Relaxed structures: P42/mnm RuO2(101) on R-3m Ba2NF(10-14)

4 cells of RuO2(101) on 3 of Ba2NF(10-14), with [010] along [3-2-1-1]; the film is strained by +3.1% and −4.7% in the plane and +1.1% along its normal. The learned potential PET-MAD placed the film on the substrate, for up to three pairs of terminations. DFT then relaxed up to 6 Å on each side of the interface, with the rest of the substrate held and the rest of the film rigid, and the same atoms of each slab alone.

The interface (48 Ba, 24 F, 24 N, 80 O and 40 Ru atoms), relaxed in r2SCAN+rVV10:
216
Lattice="3.9768 8.0153 0 -7.9535 8.0153 0 0 0 48" pbc="T T F"
Ba 0.005 0.511 6.893
Ba -3.972 8.527 6.893
Ba 0.005 8.527 6.893
Ba -3.983 4.147 7.119
Ba -0.006 4.147 7.119
F -5.952 6.34 7.08
F -1.975 6.34 7.08
F 2.002 6.34 7.08
Ba -3.983 12.162 7.119
N -1.984 2.205 7.241
N -5.961 10.22 7.241
N -1.984 10.22 7.241
F 0.005 0.23 9.688
F -3.972 8.245 9.688
F 0.005 8.245 9.688
Ba -1.993 2.364 9.783
N -3.977 4.272 9.803
N 0 4.272 9.803
Ba -5.97 10.379 9.783
Ba -1.993 10.38 9.783
N -3.977 12.288 9.803
Ba -5.967 6.12 9.907
Ba -1.99 6.12 9.907
Ba 1.987 6.12 9.907
Ba -3.977 4.276 12.606
Ba 0 4.276 12.606
Ba -3.977 12.292 12.606
F -1.988 2.158 12.686
N -5.965 6.165 12.686
N -1.988 6.165 12.686
N 1.988 6.165 12.686
F -5.965 10.173 12.686
F -1.988 10.173 12.686
Ba 0 0.039 12.767
Ba -3.977 8.054 12.767
Ba 0 8.054 12.767
Ba -5.965 6.249 15.429
Ba -1.988 6.249 15.429
Ba 1.988 6.249 15.429
N 0 0.123 15.509
F -3.977 4.131 15.509
F 0 4.131 15.509
N -3.977 8.138 15.509
N 0 8.138 15.509
F -3.977 12.146 15.509
Ba -1.988 2.012 15.59
Ba -5.965 10.027 15.59
Ba -1.988 10.027 15.59
Ba 0 0.207 18.252
N -1.988 2.096 18.332
F -5.965 6.104 18.332
F -1.988 6.104 18.332
F 1.988 6.104 18.332
Ba -3.977 8.222 18.252
Ba 0 8.222 18.252
N -5.965 10.111 18.332
N -1.988 10.111 18.332
Ba 0 3.985 18.412
Ba -3.977 12 18.412
Ba 0 12 18.412
Ba -1.988 2.18 21.074
Ba -5.965 10.195 21.074
Ba -1.988 10.195 21.074
F 0 0.061 21.155
N -3.977 4.069 21.155
N 0 4.069 21.155
Ba -1.988 5.958 21.235
Ba 1.988 5.958 21.235
F -3.977 8.077 21.155
F 0 8.077 21.155
N -3.977 12.084 21.155
Ba -1.988 13.973 21.235
N 1.867 5.993 23.809
F 1.747 10.043 23.772
Ba 0.025 4.098 23.883
Ba -4.014 4.154 23.92
Ba -3.921 7.973 23.914
N -5.84 6.238 24.032
Ba 3.905 8.02 24.027
Ba -4.051 12.28 24.04
N -2.003 6.204 24.087
Ba 0.194 7.82 24.298
F -2.025 10.084 24.28
F -5.877 10.078 24.548
F -0.451 3.569 26.392
N 3.365 8.348 26.4
F -0.191 12 26.582
F -3.546 12.235 26.608
Ba -1.812 5.709 26.883
Ba -5.833 6.144 26.866
Ba -2.188 9.917 27.156
Ba -6.669 9.843 27.283
Ba 1.595 10.014 27.452
Ba 2.437 6.448 27.582
N -0.425 7.623 27.905
N -3.834 7.904 28.005
O -7.392 7.686 29.011
O -0.482 9.906 29.081
O -5.582 11.662 29.068
O -0.329 4.245 29.179
O -2.672 5.617 29.171
O 1.79 8.227 29.217
O -5.29 6.002 29.34
O -3.182 10.451 29.324
Ru -3.715 7.123 29.585
Ru -0.187 7.994 29.633
Ru 1.291 4.961 29.941
Ru -4.909 10.181 30.032
Ru -0.544 0.923 30.056
Ru -2.01 4.107 30.068
Ru -1.534 11.145 30.105
Ru -3.085 14.102 30.07
O -2.033 7.898 30.475
O 0.193 6.442 30.698
O -4.705 8.418 30.716
O -6.909 9.824 30.693
O -5.021 13.827 30.678
O -1.664 2.402 30.77
O 0.062 11.864 30.807
O -2.684 12.472 30.883
O 0.037 8.869 31.64
O 0.767 4.321 31.698
O -4.133 6.347 31.683
O 2.736 8.314 31.732
O -2.182 10.333 31.726
O -1.925 4.883 31.835
O -4.93 10.903 31.805
O -2.944 14.923 31.802
Ru -1.798 8.643 32.425
Ru 1.175 2.652 32.503
Ru -3.766 4.712 32.54
Ru -0.293 5.718 32.501
Ru 3.16 6.649 32.511
Ru -5.246 7.678 32.477
Ru 1.615 9.665 32.477
Ru -3.276 11.698 32.557
O -0.698 2.451 33.271
O 1.31 6.471 33.275
O -1.452 7.023 33.318
O -3.657 8.478 33.253
O -6.408 9.017 33.334
O 0.543 11.03 33.346
O -1.655 12.495 33.293
O -4.425 13.024 33.357
O -5.799 6.932 34.243
O 1.109 8.919 34.23
O 1.377 3.459 34.313
O -0.822 4.934 34.252
O -3.591 5.475 34.343
O 3.366 7.464 34.321
O -1.598 9.454 34.274
O -3.828 10.931 34.286
Ru -0.483 3.259 35.076
Ru -1.975 6.264 35.076
Ru 1.505 7.267 35.076
Ru -6.946 8.268 35.076
Ru -3.466 9.27 35.076
Ru 0.014 10.272 35.076
Ru -4.957 12.276 35.076
Ru -1.478 13.278 35.076
O -2.325 3.077 35.846
O -0.337 7.085 35.846
O -5.308 9.089 35.846
O -3.319 13.096 35.846
O -0.117 1.596 35.891
O 1.871 5.604 35.891
O -3.1 7.608 35.891
O -1.112 11.615 35.891
O -2.495 5.526 36.817
O -7.466 7.53 36.817
O -0.506 9.534 36.817
O -5.477 11.537 36.817
O -0.287 4.06 36.872
O -5.258 6.064 36.872
O 1.701 8.068 36.872
O -3.27 10.072 36.872
Ru -0.657 0.833 37.637
Ru 1.331 4.84 37.637
Ru -3.64 6.844 37.637
Ru -1.652 10.852 37.637
Ru -2.127 3.882 37.672
Ru -0.139 7.889 37.672
Ru -5.11 9.893 37.672
Ru -3.121 13.901 37.672
O -2.007 7.663 38.395
O -6.978 9.667 38.395
O -0.019 11.671 38.395
O -4.99 13.674 38.395
O -1.769 2.195 38.454
O 0.219 6.203 38.454
O -4.752 8.207 38.454
O -2.764 12.214 38.454
O 0.79 4.08 39.362
O -4.181 6.084 39.362
O 2.778 8.088 39.362
O -2.193 10.092 39.362
O -1.907 4.694 39.476
O 0.082 8.701 39.476
O -4.889 10.705 39.476
O -2.901 14.713 39.476
Ru 1.084 2.373 40.178
Ru -3.887 4.377 40.178
Ru -0.253 5.555 40.197
Ru 3.072 6.381 40.178
Ru -5.224 7.559 40.197
Ru -1.899 8.385 40.178
Ru 1.735 9.563 40.197
Ru -3.236 11.567 40.197
O -0.626 2.195 40.878
O 1.363 6.203 40.878
O -3.608 8.207 40.878
O -1.62 12.214 40.878
O -1.277 6.871 41.01
O -6.248 8.875 41.01
O 0.711 10.879 41.01
O -4.26 12.882 41.01

The strained slab of P42/mnm RuO2(101) alone (80 O and 40 Ru atoms), relaxed in r2SCAN+rVV10:
120
Lattice="3.9768 8.0153 0 -7.9535 8.0153 0 0 0 25.6" pbc="T T F"
O -2.619 5.645 6.897
O -7.59 7.649 6.897
O -0.631 9.653 6.897
O -5.601 11.657 6.897
O -0.285 4.298 6.998
O -5.255 6.302 6.998
O 1.704 8.306 6.998
O -3.267 10.31 6.998
Ru -0.664 0.948 7.686
Ru -1.992 4.129 7.706
Ru 1.325 4.956 7.686
Ru -3.646 6.96 7.686
Ru -0.004 8.137 7.706
Ru -4.975 10.14 7.706
Ru -1.658 10.967 7.686
Ru -2.986 14.148 7.706
O -2.008 7.826 8.409
O -6.979 9.83 8.409
O -0.02 11.834 8.409
O -4.991 13.838 8.409
O -1.732 2.413 8.509
O 0.256 6.42 8.509
O -4.715 8.424 8.509
O -2.727 12.432 8.509
O 0.805 4.305 9.419
O -4.166 6.309 9.419
O 2.793 8.312 9.419
O -2.178 10.316 9.419
O -1.934 4.858 9.485
O 0.054 8.865 9.484
O -4.917 10.869 9.485
O -2.928 14.877 9.485
Ru 1.182 2.628 10.211
Ru -3.789 4.632 10.211
Ru -0.302 5.665 10.235
Ru 3.17 6.636 10.211
Ru -5.273 7.669 10.235
Ru -1.801 8.64 10.211
Ru 1.686 9.673 10.235
Ru -3.285 11.677 10.235
O -0.673 2.442 11
O 1.315 6.449 11
O -3.656 8.453 11
O -1.667 12.461 11
O -1.442 6.994 11.06
O -6.413 8.998 11.06
O 0.547 11.002 11.06
O -4.424 13.006 11.06
O 1.386 3.436 12.036
O -0.835 4.899 11.98
O -3.585 5.44 12.036
O -5.806 6.902 11.98
O 3.375 7.444 12.036
O 1.154 8.906 11.98
O -1.596 9.447 12.036
O -3.817 10.91 11.98
Ru -0.479 3.235 12.801
Ru -1.97 6.24 12.801
Ru 1.51 7.242 12.801
Ru -6.941 8.243 12.801
Ru -3.461 9.246 12.801
Ru 0.018 10.247 12.801
Ru -4.953 12.251 12.801
Ru -1.473 13.254 12.801
O -0.113 1.572 13.617
O -2.32 3.053 13.571
O 1.876 5.579 13.617
O -0.332 7.06 13.571
O -3.095 7.583 13.617
O -5.303 9.064 13.571
O -1.107 11.591 13.617
O -3.315 13.072 13.571
O -2.49 5.502 14.543
O -0.502 9.509 14.543
O -5.473 11.513 14.543
O -3.484 15.521 14.543
O -0.283 4.036 14.597
O -5.254 6.04 14.597
O 1.706 8.043 14.597
O -3.265 10.047 14.597
Ru -0.653 0.808 15.362
Ru -2.123 3.857 15.397
Ru 1.335 4.816 15.362
Ru -3.635 6.82 15.362
Ru -0.134 7.865 15.397
Ru -5.105 9.868 15.397
Ru -1.647 10.827 15.362
Ru -3.117 13.876 15.397
O -2.002 7.638 16.121
O -6.973 9.642 16.121
O -0.014 11.646 16.121
O -4.985 13.65 16.121
O -1.765 2.171 16.179
O 0.224 6.178 16.179
O -4.747 8.182 16.179
O -2.759 12.19 16.179
O 0.794 4.056 17.087
O -4.177 6.059 17.087
O 2.783 8.063 17.087
O -2.188 10.067 17.087
O -1.902 4.669 17.201
O 0.086 8.677 17.201
O -4.885 10.681 17.201
O -2.896 14.688 17.201
Ru 1.088 2.349 17.904
Ru -3.883 4.353 17.904
Ru -0.248 5.531 17.922
Ru 3.077 6.356 17.904
Ru -5.219 7.535 17.922
Ru -1.894 8.36 17.904
Ru 1.74 9.539 17.922
Ru -3.231 11.542 17.922
O -0.621 2.171 18.603
O 1.367 6.178 18.603
O -3.604 8.182 18.603
O -1.615 12.19 18.603
O -1.273 6.846 18.735
O -6.244 8.85 18.735
O 0.716 10.854 18.735
O -4.255 12.858 18.735
